Relaxed crystal structures

SmPtSi3 (I4mm), relaxed in r2SCAN:
{"group": "I4mm", "cell": {"a": 4.29, "c": 9.581}, "sites": [["Sm", "2a", 0, 0, 0], ["Pt", "2a", 0, 0, 0.3529], ["Si", "2a", 0, 0, 0.6014], ["Si", "4b", 0, 0.5, 0.2374]]}

LaPtGeSi2 (I4mm), relaxed in r2SCAN:
{"group": "I4mm", "cell": {"a": 4.413, "c": 9.792}, "sites": [["La", "2a", 0, 0, 0], ["Pt", "2a", 0, 0, 0.3404], ["Ge", "2a", 0, 0, 0.5982], ["Si", "4b", 0, 0.5, 0.2391]]}

LaPtGeSi2 (Imm2), relaxed in r2SCAN:
{"group": "Imm2", "cell": {"a": 4.464, "b": 4.393, "c": 9.686}, "sites": [["La", "2a", 0, 0, 0], ["Pt", "2a", 0, 0, 0.3523], ["Si", "2a", 0, 0, 0.6003], ["Si", "2b", 0, 0.5, 0.2399], ["Ge", "2b", 0, 0.5, 0.7369]]}

PrPtGeSi2 (Imm2), relaxed in r2SCAN:
{"group": "Imm2", "cell": {"a": 4.443, "b": 4.37, "c": 9.645}, "sites": [["Pr", "2a", 0, 0, 0], ["Pt", "2a", 0, 0, 0.3549], ["Si", "2a", 0, 0, 0.6017], ["Si", "2b", 0, 0.5, 0.2408], ["Ge", "2b", 0, 0.5, 0.7377]]}

ThRhGeSi2 (I4mm), relaxed in r2SCAN:
{"group": "I4mm", "cell": {"a": 4.313, "c": 9.792}, "sites": [["Th", "2a", 0, 0, 0], ["Rh", "2a", 0, 0, 0.3346], ["Ge", "2a", 0, 0, 0.5843], ["Si", "4b", 0, 0.5, 0.2365]]}

LaPtGeSi2 (P4/nmm), relaxed in r2SCAN:
{"group": "P4/nmm", "origin": 2, "cell": {"a": 4.457, "c": 9.491}, "sites": [["La", "2c", 0.25, 0.25, 0.2426], ["Pt", "2c", 0.25, 0.25, 0.8827], ["Si", "2c", 0.25, 0.25, 0.629], ["Si", "2a", 0.75, 0.25, 0], ["Ge", "2b", 0.75, 0.25, 0.5]]}

LaPtGeSi2 (P4/nmm), relaxed in r2SCAN:
{"group": "P4/nmm", "origin": 2, "cell": {"a": 4.449, "c": 9.617}, "sites": [["La", "2c", 0.25, 0.25, 0.2419], ["Pt", "2c", 0.25, 0.25, 0.8878], ["Ge", "2c", 0.25, 0.25, 0.6253], ["Si", "2a", 0.75, 0.25, 0], ["Si", "2b", 0.75, 0.25, 0.5]]}

LaPtSi3 (P4/nmm), relaxed in r2SCAN:
{"group": "P4/nmm", "origin": 2, "cell": {"a": 4.396, "c": 9.457}, "sites": [["La", "2c", 0.25, 0.25, 0.2472], ["Pt", "2c", 0.25, 0.25, 0.8796], ["Si", "2c", 0.25, 0.25, 0.6219], ["Si", "2a", 0.75, 0.25, 0], ["Si", "2b", 0.75, 0.25, 0.5]]}

LaPtGeSi2 (P4/nmm), relaxed in PBEsol:
{"group": "P4/nmm", "origin": 2, "cell": {"a": 4.427, "c": 9.417}, "sites": [["La", "2c", 0.25, 0.25, 0.2436], ["Pt", "2c", 0.25, 0.25, 0.883], ["Si", "2c", 0.25, 0.25, 0.6304], ["Si", "2a", 0.75, 0.25, 0], ["Ge", "2b", 0.75, 0.25, 0.5]]}

LaRhSi2As (I4mm), relaxed in r2SCAN:
{"group": "I4mm", "cell": {"a": 4.348, "c": 9.934}, "sites": [["La", "2a", 0, 0, 0], ["Rh", "2a", 0, 0, 0.3313], ["As", "2a", 0, 0, 0.5821], ["Si", "4b", 0, 0.5, 0.2388]]}

MgIrSi (Pnma), relaxed in PBEsol:
{"group": "Pnma", "cell": {"a": 6.558, "b": 4.007, "c": 6.971}, "sites": [["Mg", "4c", 0.0117, 0.25, 0.6693], ["Ir", "4c", 0.1575, 0.25, 0.049], ["Si", "4c", 0.796, 0.25, 0.132]]}
